Relaxed surfaces of InB15Cu16S32 (P-4)

Miller indices refer to the conventional cell with roughly a = 10.3 Å, c = 9.2 Å. A slab's termination, or an adsorbate's site, needn't be the most stable one. Unless it was free, the lattice is the bulk crystal's, which may come from another functional.

A (110) slab (30 B, 32 Cu, 2 In and 64 S atoms), relaxed in r2SCAN with the first 55 atoms held:
128
Lattice="9.191 0 0 0 14.195 0 0 0 27.2355" pbc="T T F"
B 4.612 0.005 10.918
S 3.56 5.439 10.874
Cu 9.142 14.193 10.9
B 0.002 3.549 10.967
Cu 4.749 3.549 10.967
B 4.612 7.093 11.016
Cu 9.142 7.1 11.035
Cu 4.442 10.646 10.967
B 9.189 10.646 10.967
S 3.56 1.658 11.06
S 8.025 5.134 11.159
S 3.441 8.645 11.21
S 8.033 12.213 11.164
S 1.158 3.351 12.534
S 5.71 13.947 12.525
S 1.417 0.208 12.606
B 2.414 1.818 12.606
S 5.772 6.932 12.579
S 1.166 10.454 12.552
Cu 6.793 1.756 12.667
Cu 2.272 5.328 12.737
Cu 6.919 8.876 12.747
B 6.777 12.285 12.698
B 6.901 5.344 12.763
B 2.29 8.85 12.762
Cu 2.398 12.346 12.76
S 1.136 7.282 12.946
S 5.631 10.74 12.858
S 5.75 3.792 12.968
S 3.481 1.99 14.267
S 8.055 5.528 14.331
S 3.419 9.034 14.35
S 7.774 12.285 14.308
In 0 0 14.516
Cu 4.596 0 14.516
Cu 0.049 3.616 14.514
B 4.579 3.598 14.52
B 0 7.097 14.516
Cu 4.596 7.097 14.516
Cu 0.049 10.579 14.518
B 4.579 10.597 14.511
S 7.774 1.91 14.724
S 3.419 5.161 14.682
S 8.055 8.667 14.701
S 3.481 12.205 14.764
S 1.136 6.913 16.086
S 5.75 10.403 16.064
S 5.631 3.455 16.174
Cu 2.398 1.849 16.272
B 6.777 1.91 16.334
B 2.29 5.345 16.269
Cu 6.919 5.319 16.285
Cu 2.272 8.867 16.295
B 6.901 8.851 16.268
Cu 6.793 12.439 16.365
S 7.711 5.034 6.65
S 3.545 1.971 6.964
S 3.597 9.087 7.003
S 8.137 12.704 6.957
S 7.62 8.997 7.471
S 7.936 1.508 7.641
In 8.819 6.878 7.567
S 3.29 12.151 7.599
Cu 4.268 0.018 7.731
S 3.36 5.033 7.686
Cu 8.887 3.59 7.789
Cu 4.304 7.128 7.788
Cu 8.848 10.823 7.794
B 4.207 3.318 7.931
B 8.803 14.04 7.928
B 4.173 10.481 7.974
Cu 6.945 5.335 8.868
Cu 2.473 1.877 8.975
S 5.754 3.368 8.988
Cu 2.581 9.038 9.03
Cu 7.091 12.525 8.997
S 1.175 14.1 8.969
S 5.684 10.604 9.095
B 6.863 1.777 9.201
S 1.408 6.99 9.219
B 6.789 9.008 9.191
B 2.25 12.477 9.187
B 2.388 5.344 9.32
S 5.771 0.167 9.382
S 1.167 3.758 9.426
S 5.783 7.312 9.439
S 1.157 10.85 9.412
S 8.037 9.081 10.749
S 3.431 12.651 10.737
S 8.017 1.968 10.797
S 5.748 7.277 16.447
B 2.424 12.362 16.413
S 1.428 13.989 16.446
S 5.701 0.255 16.495
S 1.168 3.745 16.46
S 1.162 10.852 16.465
S 8.059 1.981 17.822
S 3.437 5.547 17.826
S 8.064 9.066 17.816
B 9.167 3.576 18.039
B 4.568 7.133 18.019
B 9.174 10.678 18.023
S 3.579 12.53 17.952
B 4.591 0.02 18.109
S 8.086 5.21 18.235
Cu 0.196 7.212 18.241
S 3.497 8.772 18.231
S 8.083 12.31 18.229
S 3.496 1.656 18.34
Cu 4.73 3.683 18.334
Cu 4.89 10.703 18.304
Cu 0.166 0.09 18.373
B 6.524 5.138 19.297
B 1.932 8.694 19.288
B 6.556 12.221 19.333
B 1.935 1.592 19.381
Cu 6.628 1.807 19.528
Cu 1.969 5.359 19.495
Cu 6.6 8.89 19.487
S 1.029 3.282 19.632
S 5.632 6.824 19.6
S 1.039 10.38 19.605
Cu 2.007 12.461 19.55
S 5.687 13.921 19.665
S 1.276 7.33 20.24
S 1.29 0.223 20.337
S 5.897 3.773 20.268
S 5.962 10.847 20.313

A (110) slab (30 B, 32 Cu, 2 In and 64 S atoms), relaxed in r2SCAN with the first 57 atoms held:
128
Lattice="9.191 0 0 0 14.195 0 0 0 27.2197" pbc="T T F"
Cu 2.398 1.849 10.916
B 2.29 5.345 10.914
Cu 6.919 5.319 10.93
Cu 2.272 8.867 10.939
B 6.901 8.851 10.913
B 6.777 1.91 10.978
Cu 6.793 12.439 11.01
S 1.166 3.741 11.124
S 5.772 7.263 11.097
S 1.158 10.843 11.142
B 2.414 12.377 11.07
S 1.417 13.987 11.07
S 5.71 0.248 11.151
S 8.033 1.982 12.512
S 3.441 5.55 12.466
S 8.025 9.061 12.517
Cu 9.142 7.095 12.642
S 3.56 12.537 12.616
Cu 4.442 3.549 12.709
B 9.189 3.549 12.709
B 4.612 7.102 12.66
B 0.002 10.646 12.709
Cu 4.749 10.646 12.709
Cu 9.142 0.002 12.777
S 3.56 8.756 12.803
B 4.612 14.19 12.758
S 8.033 5.116 12.906
S 8.025 12.232 12.901
S 3.441 1.548 12.952
S 1.166 3.357 14.294
S 5.71 6.849 14.267
S 1.417 7.305 14.348
B 2.414 8.916 14.348
S 1.158 10.449 14.276
S 5.772 14.029 14.321
B 6.777 5.188 14.44
Cu 6.793 8.853 14.409
B 2.29 1.752 14.504
Cu 6.919 1.779 14.489
Cu 2.398 5.248 14.502
Cu 2.272 12.426 14.479
B 6.901 12.442 14.505
S 5.631 3.642 14.6
S 1.136 0.185 14.688
S 5.75 10.889 14.71
S 7.774 5.187 16.05
S 3.481 9.088 16.01
S 3.419 1.937 16.092
S 8.055 12.625 16.073
B 0 0 16.258
Cu 4.596 0 16.258
Cu 0.049 3.481 16.26
B 4.579 3.5 16.253
In 0 7.097 16.258
Cu 4.596 7.097 16.258
Cu 0.049 10.714 16.256
B 4.579 10.695 16.262
S 5.836 6.895 6.917
S 5.756 13.873 6.916
S 1.551 0.329 7.019
S 1.261 3.381 7.01
S 1.34 10.5 7.003
S 5.413 10.803 7.512
S 5.578 3.866 7.603
S 0.996 7.412 7.565
Cu 6.394 1.64 7.715
B 2.148 1.986 7.685
Cu 1.941 5.357 7.722
Cu 6.52 8.83 7.722
Cu 2.213 12.466 7.658
B 6.344 12.434 7.811
B 6.473 5.539 7.89
B 1.899 9.078 7.941
Cu 4.782 6.999 8.941
S 7.824 12.211 8.898
S 3.533 1.927 8.952
Cu 0.14 3.592 9.018
S 8.03 5.482 8.955
S 3.44 8.938 9.013
Cu 0.207 10.448 8.955
In 0.105 14.142 8.988
Cu 4.768 14.061 8.974
B 9.133 7.079 9.145
B 4.552 3.583 9.189
B 4.523 10.545 9.199
S 7.842 1.883 9.373
S 3.434 5.171 9.365
S 8.035 8.674 9.359
S 3.491 12.187 9.477
S 1.109 6.903 10.723
S 5.752 10.406 10.721
S 5.643 3.45 10.824
S 8.044 1.563 16.431
S 7.766 9.006 16.437
S 3.414 12.253 16.423
S 3.476 5.103 16.509
S 5.739 3.295 17.783
S 1.157 14.005 17.809
S 5.626 10.561 17.896
B 6.859 1.724 17.994
B 6.743 8.994 18.041
B 2.266 12.403 18.007
S 5.768 0.099 18.215
B 2.42 5.266 18.202
Cu 6.955 5.252 18.242
S 1.456 6.906 18.176
S 5.75 7.291 18.217
S 1.21 10.747 18.216
Cu 7.075 12.34 18.207
Cu 2.489 1.658 18.271
S 1.213 3.676 18.265
Cu 2.612 8.839 18.419
B 4.212 0.18 19.287
B 8.821 3.731 19.287
B 8.828 10.836 19.269
B 4.317 7.274 19.421
Cu 8.851 7.089 19.485
Cu 8.869 14.174 19.464
S 7.922 2.047 19.581
Cu 4.415 3.454 19.552
S 7.915 9.169 19.57
Cu 4.185 10.61 19.58
S 3.285 12.718 19.606
S 3.541 5.52 19.755
S 8.102 5.108 20.177
S 8.169 12.208 20.203
S 3.593 1.544 20.263
S 3.718 8.622 20.436

A (101) slab (30 B, 32 Cu, 2 In and 64 S atoms), relaxed in r2SCAN with the first 61 atoms held:
128
Lattice="10.0374 0 0 0 13.6097 0 0 0 26.759" pbc="T T F"
S 6.266 12.481 10.734
B 2.541 3.775 10.883
B 7.49 3.793 10.912
S 1.271 5.274 10.937
Cu 2.51 7.173 10.944
Cu 7.528 7.183 10.935
S 0.969 8.851 10.919
S 5.998 8.86 10.94
Cu 2.556 10.494 10.918
B 7.401 0.482 10.963
S 1.583 2.063 10.961
S 6.422 2.146 10.994
Cu 7.479 10.562 10.988
B 2.636 0.387 11.05
S 6.271 5.307 11.098
S 1.498 12.483 11.084
S 8.806 3.828 12.369
S 3.776 3.858 12.395
B 0.065 5.325 12.444
S 8.454 0.246 12.625
Cu 0 1.908 12.615
B 5.018 5.338 12.601
S 4.039 7.03 12.615
S 9.069 7.011 12.604
B 0 8.711 12.614
B 5.019 8.713 12.615
Cu 5.012 12.098 12.597
S 3.616 0.271 12.71
Cu 5.019 2.011 12.729
Cu 9.971 12.153 12.716
S 3.778 10.202 12.792
S 8.781 10.227 12.81
S 1.204 5.159 13.949
S 1.257 8.774 14.141
S 6.259 8.758 14.115
Cu 7.488 3.441 14.192
Cu 7.482 6.865 14.241
B 2.547 0.045 14.344
B 7.497 0.018 14.323
Cu 2.549 3.343 14.281
S 6.004 5.15 14.296
Cu 2.558 6.929 14.315
B 2.54 10.259 14.304
B 7.498 10.258 14.305
S 6.505 11.945 14.292
S 1.587 11.953 14.314
S 1.232 1.493 14.507
S 6.262 1.517 14.538
S 8.767 13.55 15.821
S 3.767 0.097 15.868
Cu 0 11.712 15.892
B 9.973 1.437 16.004
B 5.019 1.592 16.031
S 8.834 2.95 15.971
S 4.034 3.297 15.993
In 0 5.011 16.005
B 5.019 5.013 16.006
Cu 5.025 8.397 15.986
S 3.532 10.098 15.983
S 8.451 10.12 15.993
Cu 5.019 11.816 16.005
S 1.41 12.487 6.743
S 6.199 2.792 7.146
S 1.312 2.695 7.221
S 1.599 5.777 7.36
S 6.518 5.81 7.39
S 5.833 12.522 7.493
Cu 2.221 0.71 7.744
Cu 2.347 10.764 7.739
Cu 6.902 0.832 7.845
S 1.199 8.796 7.786
S 6.179 8.796 7.787
Cu 7.155 10.81 7.908
B 2.127 4.09 7.977
B 7.057 4.12 7.962
B 2.248 7.327 8.183
B 7.222 7.323 8.205
In 0.299 12.507 8.887
Cu 0.062 5.434 9.035
Cu 0.165 2.134 9.141
Cu 5.065 2.175 9.101
S 8.822 7.311 9.09
S 3.799 7.423 9.125
S 3.505 3.918 9.229
S 8.407 3.919 9.228
Cu 5.077 5.567 9.174
S 8.916 10.472 9.179
S 4.005 10.676 9.217
B 5.061 12.421 9.185
B 9.944 8.919 9.25
B 4.98 9.05 9.287
S 3.762 0.312 9.43
S 8.552 0.574 9.387
Cu 0.078 8.484 16.072
S 3.753 6.483 16.199
S 8.532 6.858 16.173
S 6.276 5.084 17.51
B 2.498 9.922 17.647
S 0.956 1.452 17.66
S 5.99 1.477 17.694
B 7.449 9.965 17.651
Cu 7.549 13.444 17.741
B 7.461 6.704 17.758
S 1.582 8.257 17.77
S 6.416 8.377 17.769
S 1.277 11.533 17.757
S 6.291 11.589 17.831
Cu 2.514 13.425 17.752
Cu 2.813 3.164 17.939
Cu 7.588 3.221 17.898
B 2.708 6.549 17.947
S 1.495 5.029 17.98
B 9.758 11.624 18.692
B 4.703 11.694 18.716
B 9.664 1.26 18.948
Cu 9.739 8.174 18.894
B 4.65 1.316 18.98
Cu 4.722 4.643 19.121
Cu 9.541 4.639 19.11
Cu 4.749 8.322 19.142
S 8.717 10.152 19.115
S 3.659 10.237 19.171
S 8.35 6.507 19.382
S 4.015 13.24 19.489
S 9.065 13.174 19.464
S 3.592 6.537 19.575
S 8.858 2.624 19.761
S 3.953 2.688 19.867
